Relaxed point defects in CaAl2O4 (Pnma)

Each is one defect in a periodic cell, named by the atoms that it adds and removes. Nearby atoms may have rearranged, and its site needn't be the most stable one. Unless it was free, the lattice is the bulk crystal's, which may come from another functional.

F in place of one O atom (Al32Ca16FO63, charge -1), loosely relaxed in r2SCAN:
112
Lattice="-8.907 -5.7335 0 8.907 -5.7335 0 0 -5.7335 10.3142" pbc="T T T"
O 0.964 -6.432 0.146
O 0.965 -3.604 0.146
O 1.031 -9.3 0.2
O -7.876 -6.468 0.2
O 3.768 -9.312 0.749
O -5.139 -6.457 0.749
O 3.853 -6.465 0.826
O 3.854 -3.57 0.829
Al -0.709 -9.321 1.071
Al -0.743 -6.463 1.064
Al 8.199 -6.449 1.071
Al -3.913 -5.018 1.135
Al -0.743 -3.573 1.063
Al -3.881 -7.884 1.163
Al 5.026 -7.884 1.163
Al 5.082 -5.018 1.212
Ca 2.199 -5.018 1.47
Ca 2.158 -10.751 1.613
Ca -6.738 -7.909 1.59
Ca 2.168 -7.86 1.59
O -2.644 -6.453 1.592
O -2.644 -3.584 1.591
O -2.585 -9.308 1.654
O 6.322 -6.462 1.653
O -0.196 -10.752 2.237
O -0.205 -7.876 2.223
O -0.224 -5.018 2.198
O -0.205 -2.16 2.222
O -4.669 -7.871 2.948
O 4.236 -7.898 2.948
O -4.685 -5.018 2.923
O 4.256 -5.018 2.963
Ca -2.285 -5.018 3.538
O 1.824 -12.189 3.583
Ca -2.274 -10.751 3.585
O 1.823 -9.314 3.582
Ca -2.284 -7.883 3.562
Ca 6.622 -7.886 3.562
O 1.832 -6.448 3.558
O 1.832 -3.587 3.558
Al 0.562 -10.752 4.022
Al -8.343 -7.89 4.002
Al 0.566 -7.879 4.003
Al 0.581 -5.018 3.977
Al -5.168 -9.319 4.091
Al 3.742 -9.32 4.09
Al -5.163 -6.448 4.088
Al 3.739 -6.45 4.091
O -0.675 -12.195 4.407
O -0.674 -9.308 4.407
O -0.666 -6.444 4.393
O -0.667 -3.592 4.392
O 5.473 -9.328 4.931
O -3.433 -6.441 4.933
O -3.435 -9.316 4.96
O 5.471 -6.454 4.96
O -5.454 -7.893 5.347
O 3.452 -7.877 5.348
O -5.467 -10.751 5.36
O 3.445 -10.751 5.351
O 0.687 -13.631 5.887
O 0.657 -10.751 5.894
O 0.688 -7.873 5.888
O 0.704 -5.018 5.876
Al -3.737 -10.751 6.216
Al 5.201 -10.75 6.214
Al -3.714 -7.875 6.208
Al 5.194 -7.894 6.207
Al -0.581 -12.194 6.296
Al -0.58 -9.309 6.296
Al 8.363 -9.327 6.277
Al -0.544 -6.443 6.278
O -1.823 -13.635 6.676
Ca 2.308 -12.232 6.713
O -1.85 -10.751 6.709
Ca 2.312 -9.274 6.725
O -1.823 -7.868 6.678
O -1.784 -5.018 6.702
Ca -6.609 -9.323 6.772
Ca 2.297 -6.447 6.77
O -4.236 -12.191 7.377
O 4.754 -12.181 7.364
O -4.236 -9.31 7.377
O 4.759 -9.32 7.363
O 0.228 -15.064 8.081
O 0.019 -12.259 8.088
O 0.026 -9.247 8.087
O 0.226 -6.439 8.082
F 1.848 -10.762 8.2
O 2.604 -13.625 8.719
Ca -2.226 -12.208 8.694
O -6.277 -10.75 8.737
Ca -2.224 -9.294 8.693
Ca 6.798 -9.313 8.69
O 2.602 -7.871 8.718
Ca -2.111 -6.455 8.691
Al 0.705 -13.616 9.234
Al -5.036 -12.217 9.175
Al 3.991 -12.049 9.234
Al 0.461 -10.752 9.218
Al 3.996 -9.456 9.239
Al -5.035 -9.284 9.175
Al 0.706 -7.886 9.235
Al -8.167 -10.751 9.26
O -3.775 -13.636 9.584
O -3.802 -10.751 9.569
O -3.774 -7.867 9.584
O 5.425 -10.751 9.719
O -0.95 -16.485 10.134
O -1.036 -13.633 10.144
O -1.123 -10.751 10.134
O -1.035 -7.869 10.142

F in place of one O atom (Al32Ca16FO63, atomic moments summing to 0.5 μB), loosely relaxed in r2SCAN:
112
Lattice="-8.907 -5.7335 0 8.907 -5.7335 0 0 -5.7335 10.3142" pbc="T T T"
O 1.028 -9.307 0.195
O -7.879 -6.462 0.195
O 0.988 -6.427 0.156
O 0.988 -3.609 0.156
O 3.771 -9.314 0.745
O -5.136 -6.455 0.745
O 3.818 -6.462 0.771
O 3.818 -3.574 0.772
Al -0.715 -9.319 1.066
Al -0.74 -6.459 1.066
Al 8.193 -6.451 1.066
Al -3.905 -5.018 1.143
Al -0.74 -3.577 1.065
Al -3.885 -7.877 1.166
Al 5.022 -7.891 1.166
Al 5.046 -5.018 1.173
Ca 2.175 -5.018 1.544
Ca 2.158 -10.752 1.615
O -2.613 -9.312 1.612
Ca -6.744 -7.899 1.594
Ca 2.163 -7.87 1.594
O -2.643 -6.452 1.591
O 6.294 -6.457 1.612
O -2.643 -3.585 1.591
O -0.211 -10.751 2.227
O -0.215 -7.879 2.219
O -0.225 -5.018 2.204
O -0.214 -2.157 2.219
O -4.678 -7.878 2.94
O 4.229 -7.892 2.939
O -4.685 -5.018 2.931
O 4.234 -5.018 2.94
Ca -2.293 -5.018 3.545
O 1.816 -12.187 3.584
Ca -2.29 -10.751 3.561
O 1.816 -9.315 3.583
Ca -2.291 -7.884 3.559
Ca 6.616 -7.885 3.558
O 1.82 -6.449 3.563
O 1.821 -3.587 3.563
Al 0.552 -10.751 4.015
Al -8.352 -7.89 4.001
Al 0.555 -7.879 4.001
Al 0.564 -5.018 3.99
Al -5.177 -9.32 4.091
Al 3.733 -9.319 4.092
Al -5.173 -6.45 4.092
Al 3.73 -6.45 4.091
O -0.683 -12.189 4.406
O -0.683 -9.313 4.406
O -0.68 -6.445 4.4
O -0.68 -3.59 4.399
O -3.441 -9.317 4.958
O 5.465 -9.324 4.955
O 5.466 -6.453 4.958
O -3.442 -6.445 4.955
O -5.465 -7.891 5.349
O 3.442 -7.878 5.349
O -5.472 -10.751 5.354
O 3.436 -10.751 5.357
O 0.678 -13.628 5.887
O 0.664 -10.751 5.898
O 0.678 -7.875 5.887
O 0.693 -5.018 5.884
Al -3.736 -10.751 6.211
Al 5.183 -10.751 6.219
Al -3.727 -7.882 6.21
Al 5.18 -7.888 6.21
Al -0.58 -12.191 6.29
Al -0.581 -9.312 6.289
Al 8.36 -9.323 6.281
Al -0.547 -6.446 6.281
O -1.826 -13.631 6.703
Ca 2.279 -12.223 6.709
O -1.84 -10.751 6.717
Ca 2.28 -9.28 6.71
O -1.826 -7.872 6.703
O -1.799 -5.018 6.72
Ca -6.61 -9.322 6.769
Ca 2.297 -6.448 6.768
O -4.233 -12.189 7.379
O 4.702 -12.179 7.387
O -4.233 -9.314 7.38
O 4.702 -9.323 7.387
O 0.239 -15.054 8.085
O 0.105 -12.223 8.079
O 0.105 -9.28 8.079
O 0.239 -6.448 8.085
F 2.088 -10.753 8.357
O 2.648 -13.6 8.737
Ca -2.194 -12.197 8.688
O -6.267 -10.751 8.738
Ca -2.194 -9.305 8.688
Ca 6.804 -9.316 8.691
O 2.647 -7.901 8.736
Ca -2.103 -6.452 8.691
Al 0.718 -13.612 9.245
Al -5.017 -12.188 9.175
Al 4.017 -12.189 9.208
Al 0.514 -10.752 9.226
Al -5.017 -9.315 9.175
Al 4.017 -9.314 9.208
Al 0.717 -7.891 9.244
Al -8.166 -10.751 9.259
O -3.745 -13.613 9.585
O -3.786 -10.751 9.571
O 5.296 -10.751 9.631
O -3.745 -7.89 9.585
O -1.02 -13.623 10.128
O -1.095 -10.752 10.127
O 7.929 -10.752 10.123
O -1.02 -7.879 10.128

F in place of one O atom (Al64Ca32FO127, charge +1), relaxed in r2SCAN:
224
Lattice="-8.907 0 10.3142 -8.907 0 -10.3142 -8.907 -11.467 0" pbc="T T T"
O -14.044 -6.445 -9.577
Al -12.81 -5.011 -9.173
Al -9.628 -0.718 -9.249
Ca -15.663 -7.871 -8.723
O -11.548 -3.58 -8.737
O -18.031 -10.75 -8.086
O -9.128 -2.149 -8.087
O -13.581 -7.853 -7.396
O -13.592 -5.008 -7.381
Ca -20.11 -10.75 -6.764
Ca -11.205 -5.014 -6.767
Ca -11.202 -2.149 -6.765
O -15.974 -9.319 -6.72
O -15.997 -6.449 -6.734
O -7.067 -0.714 -6.72
Al -17.266 -10.75 -6.299
Al -14.081 -9.231 -6.296
Al -17.261 -7.876 -6.297
Al -8.355 -2.158 -6.296
Al -14.091 -6.423 -6.217
Al -14.086 -3.575 -6.215
O -18.485 -9.32 -5.896
O -9.591 -3.583 -5.897
O -9.578 -0.714 -5.896
O -12.408 -9.363 -5.353
O -12.354 -6.46 -5.357
O -12.344 -3.585 -5.355
O -12.34 -0.716 -5.354
O -14.387 -7.899 -4.968
O -14.378 -5.014 -4.957
O -14.376 -2.148 -4.957
F -14.465 -10.752 -4.932
O -17.096 -10.75 -4.412
O -17.127 -7.881 -4.41
O -17.132 -5.014 -4.414
O -8.225 -5.019 -4.414
O -8.221 -2.153 -4.41
Al -21.541 -10.75 -4.099
Al -12.649 -7.883 -4.094
Al -12.636 -5.015 -4.096
Al -12.635 -2.15 -4.097
Al -12.504 -10.75 -4.042
Al -18.368 -9.314 -4.014
Al -9.46 -6.45 -4.014
Al -18.368 -6.447 -4.012
Al -9.461 -3.587 -4.012
Al -9.461 -0.719 -4.013
O -19.614 -10.75 -3.585
O -19.625 -7.882 -3.58
O -10.732 -7.898 -3.588
O -10.724 -5.023 -3.58
O -10.718 -2.151 -3.58
Ca -15.548 -9.283 -3.494
Ca -15.522 -6.435 -3.547
Ca -15.52 -3.578 -3.546
Ca -6.616 -3.599 -3.547
Ca -6.641 -0.751 -3.493
O -13.142 -9.342 -2.951
O -4.235 -0.691 -2.951
O -22.034 -9.318 -2.932
O -13.139 -6.458 -2.937
O -13.131 -3.585 -2.933
O -13.127 -0.715 -2.932
O -17.584 -9.316 -2.22
O -17.587 -6.451 -2.222
O -8.683 -6.452 -2.224
O -17.591 -3.581 -2.224
O -8.68 -3.583 -2.222
O -8.677 -0.717 -2.22
O -24.079 -10.75 -1.572
O -15.176 -10.75 -1.579
Ca -19.973 -9.317 -1.613
Ca -11.054 -9.31 -1.586
O -15.174 -7.888 -1.579
Ca -19.973 -6.45 -1.609
Ca -11.066 -6.449 -1.609
O -15.176 -5.019 -1.579
O -6.269 -5.014 -1.58
Ca -11.066 -3.584 -1.609
O -15.173 -2.15 -1.573
O -6.268 -2.146 -1.579
Ca -11.066 -0.716 -1.612
Ca -2.147 -0.724 -1.586
Al -22.818 -9.317 -1.142
Al -13.91 -9.321 -1.131
Al -8.182 -7.881 -1.06
Al -13.914 -6.451 -1.143
Al -17.093 -5.018 -1.059
Al -8.186 -5.016 -1.059
Al -13.912 -3.587 -1.146
Al -5.007 -3.582 -1.143
Al -17.089 -2.153 -1.06
Al -13.911 -0.717 -1.142
Al -5.003 -0.712 -1.131
Al -17.096 -10.75 -1.047
Al -17.096 -7.881 -1.049
Al -8.19 -2.153 -1.049
O -21.584 -10.75 -0.739
O -12.673 -10.75 -0.743
O -21.583 -7.885 -0.742
O -12.678 -7.89 -0.747
O -12.677 -5.022 -0.745
O -12.677 -2.149 -0.742
O -3.772 -2.143 -0.748
O -18.836 -10.75 -0.193
O -9.918 -10.75 -0.192
O -18.836 -7.887 -0.194
O -9.922 -7.881 -0.193
O -18.832 -5.018 -0.197
O -9.925 -5.015 -0.197
O -18.828 -2.152 -0.193
O -9.929 -2.147 -0.194
O -16.8 -9.318 0.203
O -7.89 -9.315 0.199
O -16.801 -6.454 0.201
O -7.892 -6.446 0.197
O -16.799 -3.588 0.197
O -7.894 -3.58 0.201
O -16.797 -0.719 0.199
O -7.893 -0.715 0.203
O -14.045 -9.32 0.745
O -14.045 -6.456 0.74
O -14.045 -3.589 0.738
O -5.138 -3.578 0.74
O -5.138 -0.713 0.745
O -22.949 -9.318 0.754
O -14.043 -0.715 0.754
Al -21.718 -10.75 1.136
Al -18.54 -9.317 1.063
Al -9.629 -9.315 1.065
Al -21.709 -7.873 1.132
Al -12.81 -7.885 1.146
Al -18.542 -6.45 1.062
Al -9.633 -6.448 1.061
Al -12.81 -5.023 1.141
Al -18.54 -3.586 1.061
Al -9.635 -3.584 1.062
Al -12.803 -2.161 1.132
Al -3.903 -2.148 1.146
Al -9.633 -0.716 1.063
Al -12.809 -10.75 1.151
Ca -24.571 -10.75 1.601
Ca -15.658 -10.75 1.62
O -20.466 -9.32 1.592
O -11.545 -9.318 1.579
Ca -15.657 -7.886 1.615
O -11.548 -6.453 1.578
O -20.455 -6.449 1.578
Ca -15.657 -5.024 1.609
Ca -6.75 -5.01 1.609
O -11.548 -3.585 1.578
Ca -15.663 -2.162 1.591
Ca -6.75 -2.148 1.616
O -11.559 -0.714 1.592
O -2.638 -0.716 1.579
O -18.05 -10.75 2.229
O -18.05 -7.886 2.229
O -9.128 -7.885 2.227
O -18.044 -5.017 2.226
O -9.137 -5.016 2.226
O -9.143 -2.148 2.229
O -13.591 -10.75 2.937
O -13.591 -7.887 2.935
O -13.592 -5.025 2.933
O -13.582 -2.18 2.919
O -4.684 -2.147 2.935
O -22.54 -10.75 2.982
Ca -20.108 -10.75 3.532
Ca -11.202 -7.884 3.549
Ca -11.205 -5.019 3.547
O -16.009 -9.317 3.585
Ca -20.105 -7.881 3.552
O -16.004 -6.452 3.582
O -15.998 -3.584 3.581
O -7.097 -3.582 3.583
Ca -11.198 -2.152 3.552
O -7.102 -0.716 3.585
Al -17.266 -10.75 4.018
Al -17.264 -7.884 4.015
Al -17.266 -5.02 4.014
Al -8.359 -5.013 4.014
Al -8.357 -2.15 4.016
Al -14.082 -0.801 4.019
Al -14.085 -9.318 4.101
Al -14.086 -6.458 4.099
Al -14.091 -3.61 4.097
Al -5.177 -0.715 4.101
O -18.513 -9.32 4.425
O -18.503 -6.452 4.417
O -9.59 -6.45 4.417
O -9.597 -3.582 4.417
O -9.606 -0.714 4.425
O -12.34 -9.317 4.96
O -12.345 -6.449 4.96
O -12.354 -3.573 4.958
O -12.408 -0.67 4.961
O -14.387 -2.134 5.347
O -14.375 -10.75 5.357
O -14.376 -7.885 5.357
O -14.378 -5.019 5.357
O -17.127 -10.75 5.902
O -17.13 -7.884 5.9
O -8.224 -2.149 5.901
Al -12.635 -7.883 6.217
Al -12.636 -5.018 6.218
Al -12.649 -2.151 6.22
Al -18.347 -9.309 6.307
Al -9.46 -3.584 6.3
Al -9.44 -0.725 6.307
O -10.724 -5.011 6.734
O -10.732 -2.136 6.727
O -19.608 -10.75 6.751
Ca -15.51 -9.318 6.77
Ca -15.52 -6.456 6.768
Ca -6.603 -0.715 6.77
O -13.131 -6.448 7.381
O -13.139 -3.576 7.378
O -17.585 -9.316 8.094
O -8.679 -0.717 8.094
O -15.173 -7.884 8.741
Ca -11.066 -3.585 8.705
Al -13.912 -6.447 9.168
Al -17.086 -10.75 9.256
O -12.677 -5.012 9.569

One interstitial Ag atom (AgAl24Ca12O48), relaxed in r2SCAN with the lattice free:
85
Lattice="0.0002 -8.6032 0.0003 -9.3968 -8.6035 -0.161 -0.1869 -17.2065 -10.2891" pbc="T T T"
O -8.643 -32.272 -10.285
O -8.601 -29.413 -10.261
O -8.643 -26.553 -10.285
O -5.637 -29.413 -9.566
O -5.619 -26.541 -9.549
O -5.619 -23.682 -9.549
Al -1.069 -23.652 -9.287
Al -1.034 -20.809 -9.294
Al -1.068 -17.967 -9.287
Al -4.296 -25.111 -9.171
Al -4.325 -22.233 -9.184
Al -4.325 -19.386 -9.184
Ca -7.397 -25.111 -9.103
Ca -7.349 -27.985 -8.858
Ca -7.35 -22.237 -8.859
O -3.019 -23.649 -8.835
O -3.04 -20.809 -8.823
O -3.019 -17.97 -8.836
O -0.744 -16.508 -8.168
O -0.655 -22.211 -8.145
O -0.655 -19.408 -8.145
O -8.194 -26.595 -7.27
O -8.194 -23.627 -7.27
O -4.929 -22.215 -7.348
O -4.93 -19.403 -7.348
O -4.697 -16.507 -7.295
O -7.882 -20.809 -7.02
Ca -2.516 -19.394 -6.826
Ca -2.567 -16.508 -6.777
Ca -2.516 -13.621 -6.826
Al -9.335 -25.111 -6.656
Al -9.093 -22.21 -6.533
Al -9.094 -19.409 -6.533
Ag -6.957 -25.111 -6.405
Al -5.302 -20.809 -6.174
Al -5.152 -18.026 -6.138
Al -5.152 -14.99 -6.139
O -0.976 -17.947 -5.863
O -0.976 -15.069 -5.863
O -0.909 -12.206 -5.869
O -3.568 -17.994 -5.288
O -3.569 -15.022 -5.288
O -3.622 -12.206 -5.328
O -5.739 -19.403 -4.97
O -5.74 -13.613 -4.97
O -5.549 -16.509 -4.667
O -8.772 -22.255 -4.639
O -8.772 -19.365 -4.64
O -8.812 -16.508 -4.63
Al -3.848 -16.508 -3.964
Al -0.608 -15.07 -4.014
Al -3.856 -13.622 -4.023
Al -0.612 -12.206 -3.996
Al -3.855 -10.791 -4.023
Al -0.609 -9.342 -4.014
Ca -7.08 -20.81 -3.697
Ca -7.033 -17.956 -3.626
Ca -7.032 -15.061 -3.626
O -1.893 -13.623 -3.508
O -1.893 -10.789 -3.507
O -1.921 -7.905 -3.498
O -4.336 -15.034 -2.896
O -4.386 -12.206 -2.935
O -4.336 -9.379 -2.896
O -9.132 -17.945 -2.413
O -9.132 -15.071 -2.413
O -9.106 -12.206 -2.41
O -6.56 -13.642 -1.686
O -6.561 -10.771 -1.686
O -6.523 -16.508 -1.647
Ca -2.366 -12.206 -1.579
Ca -2.352 -9.35 -1.585
Ca -2.352 -6.459 -1.586
Al -8.812 -16.508 -1.245
Al -5.259 -15.071 -1.198
Al -8.729 -13.634 -1.22
Al -5.296 -12.206 -1.209
Al -8.728 -10.779 -1.22
Al -5.259 -9.342 -1.199
O -4.033 -10.782 -0.756
O -4.008 -7.905 -0.754
O -4.033 -5.027 -0.756
O -1.126 -7.904 -0.297
O -1.105 -5.024 -0.293
O -1.105 -2.182 -0.293
